Relaxed point defects in UV2Al20 (Fd-3m)

Each is one defect in a periodic cell, named by the atoms that it adds and removes. Nearby atoms may have rearranged, and its site needn't be the most stable one. Unless it was free, the lattice is the bulk crystal's, which may come from another functional.

One U vacancy (Al80U3V8, net moment 2.7 μB), relaxed in r2SCAN:
91
Lattice="0 -7.1852 7.1852 0 -7.1852 -7.1852 14.3704 0 0" pbc="T T T"
Al 0.057 -7.137 -7.137
Al 4.632 -6.327 -6.327
Al 11.639 -8.029 -6.101
Al 8.981 -7.367 -5.389
Al 6.987 -5.389 -5.389
Al 10.975 -5.389 -5.389
Al 6.324 -8.029 -4.677
Al 13.331 -6.327 -4.451
Al 4.632 -4.451 -4.451
Al 9.926 -9.697 -4.442
Al 0.861 -8.234 -4.444
Al 12.577 -8.978 -3.778
V 0 -10.776 -3.591
Al 7.18 -10.775 -3.59
V 10.776 -7.186 -3.592
Al 3.536 -7.137 -3.64
Al 0.057 -3.64 -3.64
V 7.187 -3.592 -3.592
Al 8.981 -5.389 -3.411
Al 2.517 -9.926 -2.741
Al 8.251 -8.037 -2.741
Al 6.324 -6.101 -2.749
Al 11.639 -4.677 -2.749
Al 9.712 -2.741 -2.741
Al 9.926 -11.627 -2.512
Al 0.861 -6.333 -2.544
Al 2.731 -4.444 -2.544
Al 12.577 -10.963 -1.793
Al 0.184 -8.981 -1.796
U 5.384 -8.981 -1.796
Al 10.593 -8.981 -1.796
Al 12.577 -7 -1.8
Al 5.386 -3.778 -1.8
Al 3.408 -1.796 -1.796
Al 7.37 -1.796 -1.796
U 12.579 -1.796 -1.796
Al 9.926 -6.336 -1.081
Al 8.037 -4.442 -1.081
Al 0.861 -11.63 -1.049
Al 8.251 -9.926 -0.852
Al 2.517 -8.037 -0.851
Al 4.44 -6.104 -0.853
Al 13.523 -4.674 -0.853
Al 1.075 -2.741 -0.851
Al 9.712 -0.852 -0.852
Al 11.639 -13.286 -0.844
Al 6.324 -11.862 -0.844
Al 8.981 -12.574 -0.182
Al 1.796 -5.389 -0.196
Al 3.536 -10.826 0.048
V 10.776 -10.777 0
V 0 -7.187 -0.002
Al 7.18 -7.188 -0.002
V 3.593 -3.591 -0.002
Al 10.783 -3.59 -0.002
V 7.187 0 0
Al 12.577 -8.985 0.185
Al 5.386 -1.793 0.185
Al 9.926 -8.266 0.849
Al 11.849 -6.335 0.85
Al 6.114 -4.443 0.85
Al 8.037 -2.512 0.849
Al 13.331 -11.636 0.859
Al 0.861 -9.729 0.852
Al 2.731 -1.049 0.852
Al 6.324 -9.934 1.084
Al 4.44 -8.038 1.082
Al 13.523 -2.74 1.082
Al 8.981 -10.596 1.796
Al 1.796 -7.382 1.796
Al 3.767 -5.389 1.796
U 8.981 -5.389 1.796
Al 14.196 -5.389 1.796
Al 1.796 -3.396 1.796
Al 11.639 -9.934 2.508
Al 13.523 -8.038 2.511
Al 4.44 -2.74 2.511
Al 2.731 -9.729 2.741
Al 8.037 -8.266 2.744
Al 6.114 -6.335 2.743
Al 11.849 -4.443 2.743
Al 5.386 -8.985 3.407
V 3.593 -7.187 3.595
Al 10.783 -7.188 3.595
Al 1.796 -5.389 3.789
Al 1.075 -8.037 4.444
Al 13.523 -6.104 4.445
Al 4.44 -4.674 4.445
Al 8.037 -6.336 4.674
Al 5.386 -7 5.392
Al 2.731 -6.333 6.136

One V vacancy (Al80U4V7), relaxed in r2SCAN:
91
Lattice="0 -7.1852 7.1852 0 -7.1852 -7.1852 14.3704 0 0" pbc="T T T"
Al 4.677 -6.334 -6.334
Al 11.605 -8.046 -6.112
Al 8.911 -7.369 -5.458
Al 7.005 -5.456 -5.456
U 1.82 -5.366 -5.366
Al 10.918 -5.423 -5.423
Al 6.34 -8.033 -4.673
Al 9.918 -9.694 -4.453
Al 0.847 -8.257 -4.442
Al 13.284 -6.329 -4.436
Al 4.684 -4.443 -4.443
Al 12.579 -8.977 -3.774
Al 3.594 -7.178 -3.585
V 10.776 -7.193 -3.598
Al 0 -3.592 -3.592
V 7.184 -3.593 -3.593
Al 8.948 -5.422 -3.453
Al 8.255 -8.042 -2.758
Al 6.325 -6.099 -2.761
Al 11.625 -4.681 -2.752
Al 2.518 -9.924 -2.739
Al 9.685 -2.742 -2.742
Al 9.918 -11.638 -2.509
Al 0.849 -6.333 -2.51
Al 2.745 -4.432 -2.504
Al 12.579 -10.959 -1.792
Al 0.176 -8.98 -1.795
U 5.378 -8.994 -1.809
Al 10.597 -8.98 -1.795
Al 12.573 -7.012 -1.797
Al 5.421 -3.732 -1.763
Al 3.452 -1.762 -1.762
U 12.549 -1.819 -1.819
Al 7.365 -1.729 -1.729
Al 0.847 -11.628 -1.072
Al 9.925 -6.339 -1.087
Al 8.043 -4.424 -1.086
Al 11.605 -13.297 -0.861
Al 8.255 -9.944 -0.857
Al 13.521 -4.675 -0.852
Al 1.086 -2.749 -0.856
Al 9.694 -0.851 -0.851
Al 6.34 -11.858 -0.848
Al 2.518 -8.03 -0.845
Al 4.445 -6.098 -0.845
Al 8.911 -12.644 -0.184
Al 1.798 -5.387 -0.173
Al 3.594 -10.771 0.007
V 10.776 -10.783 -0.007
V 0 -7.185 0
Al 7.184 -7.184 0.001
V 3.593 -3.587 0.007
Al 10.776 -3.599 -0.006
Al 0 0 0
Al 12.573 -8.983 0.173
Al 5.459 -1.727 0.184
Al 9.925 -8.272 0.846
Al 11.853 -6.34 0.845
Al 8.03 -2.513 0.848
Al 13.284 -11.621 0.856
Al 0.849 -9.695 0.852
Al 6.115 -4.427 0.857
Al 2.765 -1.073 0.861
Al 6.325 -9.946 1.086
Al 4.445 -8.031 1.087
Al 13.523 -2.743 1.072
Al 8.948 -10.638 1.763
Al 1.798 -7.358 1.798
Al 3.774 -5.39 1.795
U 8.994 -5.376 1.809
Al 14.195 -5.39 1.796
Al 1.792 -3.411 1.792
Al 11.625 -9.938 2.505
Al 13.521 -8.037 2.51
Al 4.453 -2.733 2.508
Al 11.854 -4.445 2.74
Al 2.745 -9.689 2.753
Al 8.043 -8.271 2.761
Al 6.115 -6.328 2.758
Al 5.421 -8.948 3.453
V 3.593 -7.178 3.598
Al 10.776 -7.192 3.586
V 0.001 -3.592 3.593
Al 7.184 -3.593 3.592
Al 1.792 -5.393 3.775
Al 1.086 -8.041 4.437
Al 13.523 -6.113 4.442
Al 4.453 -4.677 4.452
Al 8.03 -6.337 4.672
Al 5.459 -7.001 5.459
Al 2.765 -6.324 6.113

One Al vacancy (Al79U4V8, net moment 0.3 μB), relaxed in r2SCAN:
91
Lattice="0 -7.1852 7.1852 0 -7.1852 -7.1852 14.3704 0 0" pbc="T T T"
Al 4.679 -6.345 -6.345
Al 11.665 -8.011 -6.094
Al 8.995 -7.363 -5.389
Al 7.011 -5.393 -5.395
Al 10.983 -5.396 -5.378
Al 6.339 -8.04 -4.687
Al 9.941 -9.69 -4.443
Al 0.898 -8.185 -4.381
Al 13.373 -6.285 -4.36
Al 12.603 -8.953 -3.762
V 0.009 -10.763 -3.578
Al 7.195 -10.77 -3.596
Al 3.564 -7.169 -3.612
V 10.789 -7.183 -3.583
Al 0.016 -3.626 -3.595
V 7.183 -3.598 -3.598
Al 8.988 -5.394 -3.416
Al 6.331 -6.11 -2.753
Al 2.509 -9.883 -2.748
Al 8.265 -8.038 -2.746
Al 11.656 -4.683 -2.736
Al 9.705 -2.753 -2.741
Al 2.671 -4.51 -2.573
Al 9.927 -11.624 -2.511
Al 12.579 -10.943 -1.788
U 5.378 -8.977 -1.81
Al 10.606 -8.978 -1.794
Al 0.172 -8.916 -1.78
Al 12.62 -7.007 -1.775
Al 5.361 -3.778 -1.824
Al 3.413 -1.82 -1.817
Al 7.361 -1.806 -1.801
U 12.582 -1.792 -1.788
Al 0.867 -11.589 -1.087
Al 9.941 -6.328 -1.08
Al 8.027 -4.446 -1.09
Al 11.621 -13.284 -0.855
Al 6.345 -11.856 -0.856
Al 8.264 -9.927 -0.852
Al 2.456 -7.978 -0.871
Al 4.402 -6.109 -0.883
Al 13.554 -4.717 -0.856
Al 1.077 -2.79 -0.881
Al 9.715 -0.864 -0.846
Al 1.739 -5.435 -0.255
Al 8.987 -12.576 -0.178
V 10.777 -10.78 0.002
Al 3.599 -10.748 -0.021
Al 7.181 -7.186 -0.006
V 3.583 -3.603 -0.011
Al 10.797 -3.605 0.007
V 7.195 -0.008 -0.008
V 14.316 -7.219 0.114
Al 12.554 -8.993 0.205
Al 5.387 -1.806 0.163
Al 13.304 -11.655 0.845
Al 6.101 -4.448 0.833
Al 8.04 -2.52 0.847
Al 2.725 -1.08 0.823
Al 0.836 -9.689 0.871
Al 9.912 -8.266 0.853
Al 11.839 -6.333 0.88
Al 6.333 -9.927 1.073
Al 4.422 -8.039 1.061
Al 13.542 -2.733 1.086
U 1.815 -12.556 1.708
Al 8.985 -10.607 1.8
Al 1.786 -7.357 1.816
Al 3.748 -5.392 1.773
U 8.983 -5.394 1.79
Al 14.194 -5.378 1.82
Al 1.782 -3.401 1.782
Al 11.618 -9.948 2.524
Al 13.499 -8.044 2.549
Al 4.434 -2.737 2.499
Al 4.668 -11.617 2.723
Al 2.752 -9.695 2.743
Al 8.032 -8.273 2.746
Al 6.106 -6.333 2.735
Al 11.855 -4.423 2.756
Al 5.392 -8.974 3.406
V 3.593 -7.172 3.591
Al 10.781 -7.184 3.598
Al 1.802 -5.369 3.769
Al 4.449 -4.656 4.436
Al 1.074 -8.034 4.46
Al 13.524 -6.09 4.461
Al 8.04 -6.341 4.67
Al 5.394 -7.01 5.382
Al 2.756 -6.335 6.089
Al 0.008 -7.185 7.172
